Relaxed structures: AuGa2 with Ag on 1 of 7 Au sites

The cell and atoms relaxed within their starting symmetry. The learned potential PET-MAD chose the sites of any additives.

The crystal (AgAu6Ga14), relaxed in r2SCAN:
{"group": "R-3", "cell": {"a": 11.41, "c": 10.603}, "sites": [["Ag", "3a", 0, 0, 0], ["Au", "18f", 0.0472, 0.8092, 0.6666], ["Ga", "6c", 0, 0, 0.2494], ["Ga", "18f", 0.0471, 0.8094, 0.4174], ["Ga", "18f", 0.0478, 0.8098, 0.9162]]}
